Relaxed structures from a DFT study of atomic F adsorbed on Si-terminated tetragonal MoSi2(112) precovered with 12.1 F per nm²

They can include metastable forms and reference structures, such as a clean host or a free molecule. Learned potentials proposed many of the starting structures, and made any amorphous part.

A slab (F15Mo24Si60), relaxed in rev-vdW-DF2 with the first 48 atoms held:
99
Lattice="12.8556 0 0 -3.222 9.6417 0 0 0 25" pbc="T T F"
Si 3.178 3.18 6
Si 9.606 3.18 6
Si -0.039 6.394 6
Si 6.389 6.394 6
Si 3.172 9.608 6
Si 9.6 9.608 6
Si 5.609 2.397 6.673
Si 12.036 2.397 6.673
Si 2.392 5.611 6.673
Si 8.82 5.611 6.673
Si -0.825 8.825 6.673
Si 5.603 8.825 6.673
Mo 1.581 1.583 7.321
Mo 8.009 1.583 7.321
Mo 4.793 4.797 7.321
Mo 11.22 4.797 7.321
Mo 1.576 8.011 7.321
Mo 8.004 8.011 7.321
Si 3.982 0.769 7.968
Si 10.41 0.769 7.968
Si 0.765 3.983 7.968
Si 7.193 3.983 7.968
Si 3.977 7.197 7.968
Si 10.404 7.197 7.968
Si 3.196 3.199 8.641
Si 9.624 3.199 8.641
Si -0.02 6.413 8.641
Si 6.407 6.413 8.641
Si 3.191 9.627 8.641
Si 9.619 9.627 8.641
Mo 5.597 2.385 9.289
Mo 12.024 2.385 9.289
Mo 2.38 5.599 9.289
Mo 8.808 5.599 9.289
Mo -0.836 8.813 9.289
Mo 5.591 8.813 9.289
Si 1.57 1.571 9.937
Si 7.997 1.571 9.937
Si 4.781 4.785 9.937
Si 11.209 4.785 9.937
Si 1.564 7.999 9.937
Si 7.992 7.999 9.937
Si 4 0.787 10.609
Si 10.428 0.787 10.609
Si 0.784 4.001 10.609
Si 7.212 4.001 10.609
Si 3.995 7.215 10.609
Si 10.423 7.215 10.609
Mo 3.198 3.186 11.221
Mo 9.614 3.171 11.246
Mo -0.066 6.392 11.215
Mo 6.392 6.397 11.236
Mo 9.607 9.607 11.224
Mo 3.179 9.627 11.27
Si 5.614 2.4 11.867
Si 12.054 2.361 12.006
Si 2.364 5.632 11.95
Si 8.813 5.607 11.963
Si -0.877 8.839 12.004
Si 5.561 8.788 11.987
Si 1.627 1.623 12.519
Si 7.989 8.012 12.473
Si 4.745 4.752 12.625
Si 8.015 1.612 12.655
Si -1.594 4.834 12.651
Si 1.547 7.994 12.708
Mo 3.981 7.2 13.146
Mo 4.071 0.825 13.154
Mo 10.433 0.787 13.188
Mo 7.224 4.013 13.172
Mo 0.855 4.056 13.2
Mo 10.408 7.292 13.24
Si 3.143 3.084 13.762
Si 9.614 3.347 13.757
Si 6.178 6.253 13.801
Si -0.037 6.44 13.763
Si 3.216 9.59 13.823
Si 8.812 9.012 14.431
Si 5.741 2.451 14.485
Si 8.708 0.162 14.949
Si 11.269 2.152 15.001
F -0.156 3.018 15.052
F 9.411 6.09 15.104
F 3.068 6.358 15.092
Si -1.382 8.677 15.085
F 0.114 9.445 15.051
Si 1.934 5.143 15.312
F 1.038 0.475 15.392
Si 8.15 4.992 15.371
F 5.615 8.499 15.887
F 8.549 8.62 15.972
F 8.313 1.274 16.056
F 5.546 2.394 16.082
F 2.775 4.157 16.282
F 7.177 5.901 16.291
F 0.94 5.811 16.39
F 8.803 4.051 16.494
F -1.323 7.993 16.519
F 11.047 2.009 16.566

A slab (F15Mo24Si60), relaxed in rev-vdW-DF2 with the first 48 atoms held:
99
Lattice="12.8556 0 0 -3.222 9.6417 0 0 0 25" pbc="T T F"
Si 3.178 3.18 6
Si 9.606 3.18 6
Si -0.039 6.394 6
Si 6.389 6.394 6
Si 3.172 9.608 6
Si 9.6 9.608 6
Si 5.609 2.397 6.673
Si 12.036 2.397 6.673
Si 2.392 5.611 6.673
Si 8.82 5.611 6.673
Si -0.825 8.825 6.673
Si 5.603 8.825 6.673
Mo 1.581 1.583 7.321
Mo 8.009 1.583 7.321
Mo 4.793 4.797 7.321
Mo 11.22 4.797 7.321
Mo 1.576 8.011 7.321
Mo 8.004 8.011 7.321
Si 3.982 0.769 7.968
Si 10.41 0.769 7.968
Si 0.765 3.983 7.968
Si 7.193 3.983 7.968
Si 3.977 7.197 7.968
Si 10.404 7.197 7.968
Si 3.196 3.199 8.641
Si 9.624 3.199 8.641
Si -0.02 6.413 8.641
Si 6.407 6.413 8.641
Si 3.191 9.627 8.641
Si 9.619 9.627 8.641
Mo 5.597 2.385 9.289
Mo 12.024 2.385 9.289
Mo 2.38 5.599 9.289
Mo 8.808 5.599 9.289
Mo -0.836 8.813 9.289
Mo 5.591 8.813 9.289
Si 1.57 1.571 9.937
Si 7.997 1.571 9.937
Si 4.781 4.785 9.937
Si 11.209 4.785 9.937
Si 1.564 7.999 9.937
Si 7.992 7.999 9.937
Si 4 0.787 10.609
Si 10.428 0.787 10.609
Si 0.784 4.001 10.609
Si 7.212 4.001 10.609
Si 3.995 7.215 10.609
Si 10.423 7.215 10.609
Mo 3.187 3.188 11.21
Mo 9.623 3.173 11.241
Mo -0.059 6.393 11.214
Mo 6.385 6.397 11.213
Mo 9.6 9.6 11.216
Mo 3.194 9.633 11.296
Si 5.624 2.392 11.896
Si 5.566 8.825 11.884
Si 12.061 2.348 12.011
Si 2.377 5.618 11.963
Si 8.826 5.585 11.955
Si -0.894 8.842 12.018
Si 1.627 1.637 12.516
Si 7.993 7.961 12.516
Si 8.061 1.618 12.632
Si -1.609 4.816 12.65
Si 4.743 4.797 12.733
Si 1.525 7.971 12.69
Mo 4.046 0.838 13.134
Mo 4.024 7.254 13.148
Mo 10.441 0.743 13.164
Mo 7.215 4.023 13.158
Mo 0.837 4.059 13.203
Mo 10.411 7.267 13.241
Si 3.126 3.158 13.748
Si 6.416 6.375 13.736
Si 9.562 3.287 13.765
Si -0.057 6.415 13.76
Si 3.031 9.486 13.913
Si 5.448 2.776 14.486
Si 5.83 8.681 14.486
Si 8.865 9.031 14.469
Si 11.208 2.121 15.01
F -0.226 2.998 15.069
F 3.106 6.311 15.108
Si -1.369 8.635 15.07
F 0.076 9.476 15.07
F 9.356 6.005 15.177
F 0.956 0.422 15.33
F 6.796 0.466 15.342
Si 1.898 5.171 15.322
Si 8.083 4.925 15.399
F 8.565 8.593 15.991
F 5.32 2.773 16.089
F 5.736 8.59 16.084
F 7.092 5.78 16.346
F 0.92 5.953 16.342
F 2.601 4.146 16.35
F 8.7 3.906 16.482
F -1.335 7.999 16.526
F 10.953 1.951 16.568

A slab (F15Mo24Si60), relaxed in rev-vdW-DF2 with the first 48 atoms held:
99
Lattice="12.8556 0 0 -3.222 9.6417 0 0 0 25" pbc="T T F"
Si 3.178 3.18 6
Si 9.606 3.18 6
Si -0.039 6.394 6
Si 6.389 6.394 6
Si 3.172 9.608 6
Si 9.6 9.608 6
Si 5.609 2.397 6.673
Si 12.036 2.397 6.673
Si 2.392 5.611 6.673
Si 8.82 5.611 6.673
Si -0.825 8.825 6.673
Si 5.603 8.825 6.673
Mo 1.581 1.583 7.321
Mo 8.009 1.583 7.321
Mo 4.793 4.797 7.321
Mo 11.22 4.797 7.321
Mo 1.576 8.011 7.321
Mo 8.004 8.011 7.321
Si 3.982 0.769 7.968
Si 10.41 0.769 7.968
Si 0.765 3.983 7.968
Si 7.193 3.983 7.968
Si 3.977 7.197 7.968
Si 10.404 7.197 7.968
Si 3.196 3.199 8.641
Si 9.624 3.199 8.641
Si -0.02 6.413 8.641
Si 6.407 6.413 8.641
Si 3.191 9.627 8.641
Si 9.619 9.627 8.641
Mo 5.597 2.385 9.289
Mo 12.024 2.385 9.289
Mo 2.38 5.599 9.289
Mo 8.808 5.599 9.289
Mo -0.836 8.813 9.289
Mo 5.591 8.813 9.289
Si 1.57 1.571 9.937
Si 7.997 1.571 9.937
Si 4.781 4.785 9.937
Si 11.209 4.785 9.937
Si 1.564 7.999 9.937
Si 7.992 7.999 9.937
Si 4 0.787 10.609
Si 10.428 0.787 10.609
Si 0.784 4.001 10.609
Si 7.212 4.001 10.609
Si 3.995 7.215 10.609
Si 10.423 7.215 10.609
Mo 3.2 3.194 11.245
Mo 9.612 3.168 11.208
Mo 6.376 6.392 11.23
Mo 3.176 9.625 11.215
Mo 9.604 9.599 11.225
Mo -0.026 6.416 11.289
Si 5.632 2.351 11.941
Si 2.38 5.623 11.884
Si 5.535 8.854 11.895
Si 12.068 2.325 11.992
Si 8.808 5.58 11.955
Si -0.892 8.83 12.048
Si 1.639 1.625 12.513
Si 7.985 7.982 12.524
Si 1.609 8.071 12.516
Si 8.078 1.613 12.556
Si 11.137 4.687 12.659
Si 4.783 4.776 12.772
Mo 0.842 4.029 13.148
Mo 3.983 7.253 13.148
Mo 4.066 0.821 13.19
Mo 10.435 0.758 13.169
Mo 7.216 4.002 13.168
Mo 10.408 7.242 13.263
Si 3.151 3.1 13.796
Si 9.581 3.156 13.784
Si -0.217 6.138 13.787
Si 6.42 6.371 13.765
Si 2.779 9.139 14.428
Si 2.747 5.464 14.467
Si 5.799 8.679 14.481
Si 8.943 9.002 14.499
Si 5.843 2.377 14.579
Si 11.584 1.895 15.027
F -0.197 3.178 15.037
F 2.915 0.029 15.094
F 6.965 0.983 15.095
F 9.395 5.98 15.146
Si -1.137 8.236 15.138
F 0.198 0.789 15.316
Si 8.141 4.871 15.383
F 0.281 7.242 15.361
F 8.458 8.429 15.928
F 2.314 8.792 15.936
F 5.38 2.684 16.094
F 2.595 5.414 16.07
F 5.621 8.716 16.077
F 8.832 3.852 16.428
F 7.174 5.688 16.383
F 11.102 1.935 16.54
F -1.646 8.205 16.641

A slab (F16Mo24Si60), relaxed in rev-vdW-DF2 with the first 48 atoms held:
100
Lattice="12.8556 0 0 -3.222 9.6417 0 0 0 25" pbc="T T F"
Si 3.178 3.18 6
Si 9.606 3.18 6
Si -0.039 6.394 6
Si 6.389 6.394 6
Si 3.172 9.608 6
Si 9.6 9.608 6
Si 5.609 2.397 6.673
Si 12.036 2.397 6.673
Si 2.392 5.611 6.673
Si 8.82 5.611 6.673
Si -0.825 8.825 6.673
Si 5.603 8.825 6.673
Mo 1.581 1.583 7.321
Mo 8.009 1.583 7.321
Mo 4.793 4.797 7.321
Mo 11.22 4.797 7.321
Mo 1.576 8.011 7.321
Mo 8.004 8.011 7.321
Si 3.982 0.769 7.968
Si 10.41 0.769 7.968
Si 0.765 3.983 7.968
Si 7.193 3.983 7.968
Si 3.977 7.197 7.968
Si 10.404 7.197 7.968
Si 3.196 3.199 8.641
Si 9.624 3.199 8.641
Si -0.02 6.413 8.641
Si 6.407 6.413 8.641
Si 3.191 9.627 8.641
Si 9.619 9.627 8.641
Mo 5.597 2.385 9.289
Mo 12.024 2.385 9.289
Mo 2.38 5.599 9.289
Mo 8.808 5.599 9.289
Mo -0.836 8.813 9.289
Mo 5.591 8.813 9.289
Si 1.57 1.571 9.937
Si 7.997 1.571 9.937
Si 4.781 4.785 9.937
Si 11.209 4.785 9.937
Si 1.564 7.999 9.937
Si 7.992 7.999 9.937
Si 4 0.787 10.609
Si 10.428 0.787 10.609
Si 0.784 4.001 10.609
Si 7.212 4.001 10.609
Si 3.995 7.215 10.609
Si 10.423 7.215 10.609
Mo 3.197 3.179 11.234
Mo 9.613 3.176 11.248
Mo -0.07 6.393 11.201
Mo 6.397 6.397 11.234
Mo 9.602 9.603 11.226
Mo 3.177 9.614 11.258
Si 2.368 5.628 11.943
Si -0.787 2.354 12.005
Si 5.613 2.393 11.952
Si 8.807 5.602 11.966
Si -0.897 8.85 11.999
Si 5.555 8.797 11.989
Si 1.641 1.635 12.54
Si 7.978 8.007 12.472
Si 8.002 1.621 12.646
Si -1.609 4.828 12.631
Si 4.766 4.757 12.612
Si 1.554 7.987 12.671
Mo 4.06 0.778 13.144
Mo 3.968 7.208 13.135
Mo 10.438 0.79 13.176
Mo 0.831 4.073 13.2
Mo 7.261 4.057 13.204
Mo 10.413 7.297 13.232
Si -0.054 6.43 13.725
Si 3.151 3.231 13.779
Si 9.627 3.319 13.758
Si 6.157 6.284 13.798
Si 3.224 9.596 13.809
Si 8.813 9.027 14.406
Si 8.666 0.245 14.937
Si 4.951 2.157 14.945
Si 11.278 2.141 14.998
F 0.135 9.32 15.045
F -0.156 3.017 15.054
F 6.262 3.155 15.116
F 9.618 6.157 15.113
F 3.084 6.307 15.099
Si -1.406 8.674 15.093
Si 8.303 5.147 15.334
Si 1.848 5.199 15.327
F 1.108 0.51 15.389
F 5.581 8.602 15.903
F 8.282 1.385 16.024
F 8.587 8.666 15.962
F 7.34 6.106 16.21
F 0.866 6.045 16.296
F 2.494 4.207 16.422
F 4.638 1.855 16.476
F 8.828 4.16 16.481
F -1.4 7.982 16.524
F 11.049 1.993 16.563

A slab (F16Mo24Si60), relaxed in rev-vdW-DF2 with the first 48 atoms held:
100
Lattice="12.8556 0 0 -3.222 9.6417 0 0 0 25" pbc="T T F"
Si 3.178 3.18 6
Si 9.606 3.18 6
Si -0.039 6.394 6
Si 6.389 6.394 6
Si 3.172 9.608 6
Si 9.6 9.608 6
Si 5.609 2.397 6.673
Si 12.036 2.397 6.673
Si 2.392 5.611 6.673
Si 8.82 5.611 6.673
Si -0.825 8.825 6.673
Si 5.603 8.825 6.673
Mo 1.581 1.583 7.321
Mo 8.009 1.583 7.321
Mo 4.793 4.797 7.321
Mo 11.22 4.797 7.321
Mo 1.576 8.011 7.321
Mo 8.004 8.011 7.321
Si 3.982 0.769 7.968
Si 10.41 0.769 7.968
Si 0.765 3.983 7.968
Si 7.193 3.983 7.968
Si 3.977 7.197 7.968
Si 10.404 7.197 7.968
Si 3.196 3.199 8.641
Si 9.624 3.199 8.641
Si -0.02 6.413 8.641
Si 6.407 6.413 8.641
Si 3.191 9.627 8.641
Si 9.619 9.627 8.641
Mo 5.597 2.385 9.289
Mo 12.024 2.385 9.289
Mo 2.38 5.599 9.289
Mo 8.808 5.599 9.289
Mo -0.836 8.813 9.289
Mo 5.591 8.813 9.289
Si 1.57 1.571 9.937
Si 7.997 1.571 9.937
Si 4.781 4.785 9.937
Si 11.209 4.785 9.937
Si 1.564 7.999 9.937
Si 7.992 7.999 9.937
Si 4 0.787 10.609
Si 10.428 0.787 10.609
Si 0.784 4.001 10.609
Si 7.212 4.001 10.609
Si 3.995 7.215 10.609
Si 10.423 7.215 10.609
Mo 3.193 3.171 11.224
Mo -0.059 6.408 11.196
Mo 6.395 6.402 11.246
Mo 9.599 9.606 11.231
Mo 9.634 3.195 11.285
Mo 3.181 9.62 11.272
Si 5.607 2.377 11.892
Si 2.373 5.618 11.932
Si 12.058 2.352 11.951
Si 8.803 5.599 12.008
Si -0.898 8.85 12.01
Si 5.56 8.782 12.101
Si 8.004 1.57 12.491
Si -1.582 4.876 12.512
Si 8.002 8.029 12.492
Si 1.623 1.61 12.561
Si 4.71 4.71 12.668
Si 1.476 7.946 12.652
Mo 4.052 0.818 13.149
Mo 10.477 0.854 13.225
Mo 0.802 4.014 13.155
Mo 7.226 3.994 13.181
Mo 3.957 7.176 13.179
Mo 10.415 7.27 13.232
Si 3.118 3.138 13.782
Si 6.138 6.246 13.794
Si -0.057 6.372 13.76
Si 2.994 9.376 13.844
Si 9.393 2.983 13.876
Si 8.876 9.087 14.437
Si 5.458 2.728 14.502
Si -0.756 2.592 14.566
F 10.575 3.739 14.992
F 9.359 6.044 15.118
F 2.939 6.168 15.083
Si -1.337 8.608 15.09
F 0.152 9.379 15.06
Si 1.755 4.983 15.336
F 1.104 0.419 15.374
Si 9.285 0.393 15.438
Si 8.041 5.033 15.373
F 7.666 0.809 15.459
F 5.899 8.514 15.928
F 8.655 8.639 15.973
F -0.516 2.329 16.127
F 5.363 2.629 16.105
F 7.079 6.033 16.208
F 2.539 4.006 16.357
F 0.783 5.754 16.369
F 8.512 4.055 16.548
F -1.295 7.928 16.525
F 9.811 1.199 16.712

A slab (F16Mo24Si60), relaxed in rev-vdW-DF2 with the first 48 atoms held:
100
Lattice="12.8556 0 0 -3.222 9.6417 0 0 0 25" pbc="T T F"
Si 3.178 3.18 6
Si 9.606 3.18 6
Si -0.039 6.394 6
Si 6.389 6.394 6
Si 3.172 9.608 6
Si 9.6 9.608 6
Si 5.609 2.397 6.673
Si 12.036 2.397 6.673
Si 2.392 5.611 6.673
Si 8.82 5.611 6.673
Si -0.825 8.825 6.673
Si 5.603 8.825 6.673
Mo 1.581 1.583 7.321
Mo 8.009 1.583 7.321
Mo 4.793 4.797 7.321
Mo 11.22 4.797 7.321
Mo 1.576 8.011 7.321
Mo 8.004 8.011 7.321
Si 3.982 0.769 7.968
Si 10.41 0.769 7.968
Si 0.765 3.983 7.968
Si 7.193 3.983 7.968
Si 3.977 7.197 7.968
Si 10.404 7.197 7.968
Si 3.196 3.199 8.641
Si 9.624 3.199 8.641
Si -0.02 6.413 8.641
Si 6.407 6.413 8.641
Si 3.191 9.627 8.641
Si 9.619 9.627 8.641
Mo 5.597 2.385 9.289
Mo 12.024 2.385 9.289
Mo 2.38 5.599 9.289
Mo 8.808 5.599 9.289
Mo -0.836 8.813 9.289
Mo 5.591 8.813 9.289
Si 1.57 1.571 9.937
Si 7.997 1.571 9.937
Si 4.781 4.785 9.937
Si 11.209 4.785 9.937
Si 1.564 7.999 9.937
Si 7.992 7.999 9.937
Si 4 0.787 10.609
Si 10.428 0.787 10.609
Si 0.784 4.001 10.609
Si 7.212 4.001 10.609
Si 3.995 7.215 10.609
Si 10.423 7.215 10.609
Mo 3.196 3.184 11.227
Mo -0.06 6.389 11.212
Mo 6.387 6.396 11.205
Mo 9.613 9.61 11.227
Mo 9.604 3.18 11.268
Mo 3.175 9.625 11.268
Si 5.594 2.398 11.871
Si 12.04 2.363 12.001
Si 2.371 5.615 11.969
Si 8.766 5.637 11.993
Si 5.573 8.731 12.023
Si -0.854 8.832 11.987
Si 1.599 1.593 12.496
Si 4.798 4.801 12.481
Si 8.006 8.021 12.452
Si 8.006 1.601 12.643
Si -1.609 4.841 12.633
Si 1.566 7.985 12.706
Mo 4.088 0.824 13.165
Mo 10.432 0.778 13.195
Mo 0.841 4.046 13.196
Mo 7.204 4.008 13.177
Mo 4.007 7.143 13.175
Mo -2.426 7.307 13.229
Si -0.037 6.45 13.744
Si 3.054 3.006 13.758
Si 9.609 3.319 13.778
Si 3.242 9.554 13.815
Si 8.855 9.041 14.406
Si 5.878 2.336 14.484
Si 5.735 5.765 14.489
Si 8.716 0.144 14.946
Si 11.262 2.138 15.016
F -0.171 3.013 15.059
Si 8.249 5.148 15.12
F 9.636 6.095 15.072
F 2.893 6.417 15.132
Si -1.348 8.703 15.074
F 0.166 9.43 15.063
F 1.112 0.524 15.347
Si 1.812 5.162 15.335
F 7.266 6.536 15.471
F 5.185 5.213 15.907
F 5.615 8.503 15.916
F 8.337 1.281 16.04
F 8.657 8.726 15.978
F 5.632 2.262 16.07
F 2.626 4.155 16.296
F 0.768 5.78 16.394
F -1.329 8.023 16.511
F 11.027 2.021 16.583
F 8.375 4.525 16.577

A slab (F16Mo24Si60), relaxed in rev-vdW-DF2 with the first 48 atoms held:
100
Lattice="12.8556 0 0 -3.222 9.6417 0 0 0 25" pbc="T T F"
Si 3.178 3.18 6
Si 9.606 3.18 6
Si -0.039 6.394 6
Si 6.389 6.394 6
Si 3.172 9.608 6
Si 9.6 9.608 6
Si 5.609 2.397 6.673
Si 12.036 2.397 6.673
Si 2.392 5.611 6.673
Si 8.82 5.611 6.673
Si -0.825 8.825 6.673
Si 5.603 8.825 6.673
Mo 1.581 1.583 7.321
Mo 8.009 1.583 7.321
Mo 4.793 4.797 7.321
Mo 11.22 4.797 7.321
Mo 1.576 8.011 7.321
Mo 8.004 8.011 7.321
Si 3.982 0.769 7.968
Si 10.41 0.769 7.968
Si 0.765 3.983 7.968
Si 7.193 3.983 7.968
Si 3.977 7.197 7.968
Si 10.404 7.197 7.968
Si 3.196 3.199 8.641
Si 9.624 3.199 8.641
Si -0.02 6.413 8.641
Si 6.407 6.413 8.641
Si 3.191 9.627 8.641
Si 9.619 9.627 8.641
Mo 5.597 2.385 9.289
Mo 12.024 2.385 9.289
Mo 2.38 5.599 9.289
Mo 8.808 5.599 9.289
Mo -0.836 8.813 9.289
Mo 5.591 8.813 9.289
Si 1.57 1.571 9.937
Si 7.997 1.571 9.937
Si 4.781 4.785 9.937
Si 11.209 4.785 9.937
Si 1.564 7.999 9.937
Si 7.992 7.999 9.937
Si 4 0.787 10.609
Si 10.428 0.787 10.609
Si 0.784 4.001 10.609
Si 7.212 4.001 10.609
Si 3.995 7.215 10.609
Si 10.423 7.215 10.609
Mo 3.192 3.17 11.224
Mo 9.609 3.173 11.216
Mo -0.053 6.393 11.237
Mo 6.375 6.393 11.211
Mo 3.171 9.61 11.216
Mo 9.618 9.626 11.292
Si 8.811 5.579 11.94
Si 5.513 8.849 11.91
Si 5.635 2.347 12.001
Si 12.039 2.4 11.983
Si 2.387 5.605 11.964
Si -0.85 8.802 11.971
Si 1.653 1.625 12.541
Si 8.052 1.634 12.555
Si 4.788 4.799 12.637
Si 7.935 7.942 12.643
Si 1.595 8.021 12.612
Si 11.223 4.81 12.669
Mo 10.428 0.771 13.125
Mo 4.044 0.777 13.17
Mo 0.834 4.035 13.21
Mo 7.252 4.058 13.195
Mo 10.383 7.244 13.159
Mo 4.011 7.254 13.169
Si 3.163 3.248 13.737
Si 9.593 3.256 13.746
Si 0.072 6.375 13.75
Si 6.358 6.357 13.742
Si 9.424 9.453 13.884
Si 2.88 9.22 14.422
Si 5.926 8.673 14.479
Si -1.02 8.09 14.937
F 7.154 0.731 15.044
Si 11.237 2.026 15.014
Si 4.915 2.176 14.959
F -0.172 9.508 15.045
F -0.294 3.048 15.077
F 6.225 3.183 15.105
F 3.144 6.157 15.118
F 9.472 6.256 15.107
F 0.484 0.534 15.226
Si 8.277 5.113 15.335
Si 1.909 5.06 15.367
F 2.303 8.663 15.832
F 5.923 8.596 16.086
F 7.263 5.903 16.317
F 2.58 4.022 16.406
F 8.95 4.125 16.415
F 0.944 5.833 16.401
F 4.585 1.94 16.494
F -1.289 7.789 16.473
F 10.965 1.854 16.568

A slab (F16Mo24Si60), relaxed in rev-vdW-DF2 with the first 48 atoms held:
100
Lattice="12.8556 0 0 -3.222 9.6417 0 0 0 25" pbc="T T F"
Si 3.178 3.18 6
Si 9.606 3.18 6
Si -0.039 6.394 6
Si 6.389 6.394 6
Si 3.172 9.608 6
Si 9.6 9.608 6
Si 5.609 2.397 6.673
Si 12.036 2.397 6.673
Si 2.392 5.611 6.673
Si 8.82 5.611 6.673
Si -0.825 8.825 6.673
Si 5.603 8.825 6.673
Mo 1.581 1.583 7.321
Mo 8.009 1.583 7.321
Mo 4.793 4.797 7.321
Mo 11.22 4.797 7.321
Mo 1.576 8.011 7.321
Mo 8.004 8.011 7.321
Si 3.982 0.769 7.968
Si 10.41 0.769 7.968
Si 0.765 3.983 7.968
Si 7.193 3.983 7.968
Si 3.977 7.197 7.968
Si 10.404 7.197 7.968
Si 3.196 3.199 8.641
Si 9.624 3.199 8.641
Si -0.02 6.413 8.641
Si 6.407 6.413 8.641
Si 3.191 9.627 8.641
Si 9.619 9.627 8.641
Mo 5.597 2.385 9.289
Mo 12.024 2.385 9.289
Mo 2.38 5.599 9.289
Mo 8.808 5.599 9.289
Mo -0.836 8.813 9.289
Mo 5.591 8.813 9.289
Si 1.57 1.571 9.937
Si 7.997 1.571 9.937
Si 4.781 4.785 9.937
Si 11.209 4.785 9.937
Si 1.564 7.999 9.937
Si 7.992 7.999 9.937
Si 4 0.787 10.609
Si 10.428 0.787 10.609
Si 0.784 4.001 10.609
Si 7.212 4.001 10.609
Si 3.995 7.215 10.609
Si 10.423 7.215 10.609
Mo 3.2 3.189 11.237
Mo 9.609 3.167 11.247
Mo -0.065 6.389 11.22
Mo 6.394 6.396 11.235
Mo 9.608 9.606 11.22
Mo 3.171 9.614 11.252
Si 5.611 2.371 11.89
Si 12.04 2.366 11.997
Si 2.366 5.633 11.96
Si 8.808 5.608 11.965
Si -0.871 8.822 11.998
Si 5.538 8.797 11.997
Si 1.591 1.594 12.489
Si 4.775 4.766 12.534
Si 7.99 8.019 12.466
Si 8.02 1.587 12.636
Si -1.598 4.836 12.654
Si 1.565 8.009 12.7
Mo 3.996 7.194 13.147
Mo 4.062 0.83 13.163
Mo 10.437 0.784 13.183
Mo 7.227 4.001 13.17
Mo 0.849 4.053 13.199
Mo 10.402 7.283 13.237
Si 3.044 2.982 13.767
Si 9.62 3.34 13.752
Si 6.152 6.189 13.818
Si -0.031 6.455 13.764
Si 3.1 9.421 14.2
Si 8.815 9.014 14.435
Si 5.909 2.304 14.477
Si 8.74 0.106 14.946
Si 11.269 2.146 15.003
F -0.161 3.024 15.045
F 0.055 9.478 15.037
F 9.404 6.075 15.101
F 3.1 6.315 15.07
Si -1.405 8.664 15.086
Si 1.953 5.125 15.302
F 0.972 0.45 15.386
Si 8.151 4.969 15.373
F 2.594 9.001 15.705
F 5.718 8.448 15.879
F 8.54 8.595 15.966
F 8.39 1.219 16.071
F 5.634 2.39 16.06
F 2.83 4.11 16.215
F 7.173 5.876 16.287
F 0.98 5.757 16.409
F 8.81 4.03 16.492
F -1.335 7.989 16.522
F 11.065 2 16.569

A slab (F15Mo24Si60), relaxed in rev-vdW-DF2 with the first 48 atoms held:
99
Lattice="12.8556 0 0 -3.222 9.6417 0 0 0 25" pbc="T T F"
Si 3.178 3.18 6
Si 9.606 3.18 6
Si -0.039 6.394 6
Si 6.389 6.394 6
Si 3.172 9.608 6
Si 9.6 9.608 6
Si 5.609 2.397 6.673
Si 12.036 2.397 6.673
Si 2.392 5.611 6.673
Si 8.82 5.611 6.673
Si -0.825 8.825 6.673
Si 5.603 8.825 6.673
Mo 1.581 1.583 7.321
Mo 8.009 1.583 7.321
Mo 4.793 4.797 7.321
Mo 11.22 4.797 7.321
Mo 1.576 8.011 7.321
Mo 8.004 8.011 7.321
Si 3.982 0.769 7.968
Si 10.41 0.769 7.968
Si 0.765 3.983 7.968
Si 7.193 3.983 7.968
Si 3.977 7.197 7.968
Si 10.404 7.197 7.968
Si 3.196 3.199 8.641
Si 9.624 3.199 8.641
Si -0.02 6.413 8.641
Si 6.407 6.413 8.641
Si 3.191 9.627 8.641
Si 9.619 9.627 8.641
Mo 5.597 2.385 9.289
Mo 12.024 2.385 9.289
Mo 2.38 5.599 9.289
Mo 8.808 5.599 9.289
Mo -0.836 8.813 9.289
Mo 5.591 8.813 9.289
Si 1.57 1.571 9.937
Si 7.997 1.571 9.937
Si 4.781 4.785 9.937
Si 11.209 4.785 9.937
Si 1.564 7.999 9.937
Si 7.992 7.999 9.937
Si 4 0.787 10.609
Si 10.428 0.787 10.609
Si 0.784 4.001 10.609
Si 7.212 4.001 10.609
Si 3.995 7.215 10.609
Si 10.423 7.215 10.609
Mo 3.185 3.178 11.231
Mo -0.053 6.399 11.207
Mo 6.396 6.401 11.243
Mo 9.598 9.604 11.236
Mo 9.633 3.194 11.291
Mo 3.178 9.62 11.266
Si 12.061 2.341 11.87
Si 5.601 2.382 11.889
Si 2.381 5.626 11.921
Si 8.805 5.596 12.004
Si -0.892 8.845 12.002
Si 5.552 8.779 12.077
Si 7.988 1.552 12.504
Si -1.59 4.89 12.529
Si 7.99 8.014 12.492
Si 1.63 1.606 12.559
Si 4.717 4.722 12.686
Si 1.485 7.955 12.684
Mo 4.035 0.825 13.143
Mo 10.486 0.862 13.232
Mo 0.812 4.017 13.2
Mo 7.229 3.993 13.184
Mo 3.966 7.182 13.185
Mo 10.419 7.276 13.237
Si 3.145 3.143 13.788
Si 6.167 6.276 13.787
Si -0.047 6.405 13.775
Si 3.006 9.412 13.836
Si 9.358 2.961 13.886
Si -0.831 2.588 14.305
Si 8.877 9.052 14.421
Si 5.477 2.714 14.507
F 10.637 3.619 15.09
F 9.401 6.007 15.119
F 2.976 6.209 15.096
Si -1.36 8.636 15.105
F 0.122 9.421 15.059
F 1.063 0.439 15.425
Si 1.791 5.032 15.352
Si 8.054 5.035 15.374
Si 9.393 0.448 15.525
F 7.886 1.052 15.737
F 5.912 8.571 15.975
F 8.658 8.589 15.954
F 5.375 2.604 16.109
F 7.119 6.053 16.217
F 2.569 4.046 16.37
F 0.825 5.798 16.392
F 8.518 4.049 16.547
F -1.293 7.948 16.536
F 10.208 1.145 16.721
